Relaxed crystal structures

LuTaN2 (R3m), relaxed in r2SCAN:
{"group": "R3m", "cell": {"a": 3.115, "c": 16.733}, "sites": [["Ta", "3a", 0, 0, 0], ["Lu", "3a", 0, 0, 0.1749], ["N", "3a", 0, 0, 0.7479], ["N", "3a", 0, 0, 0.5888]]}
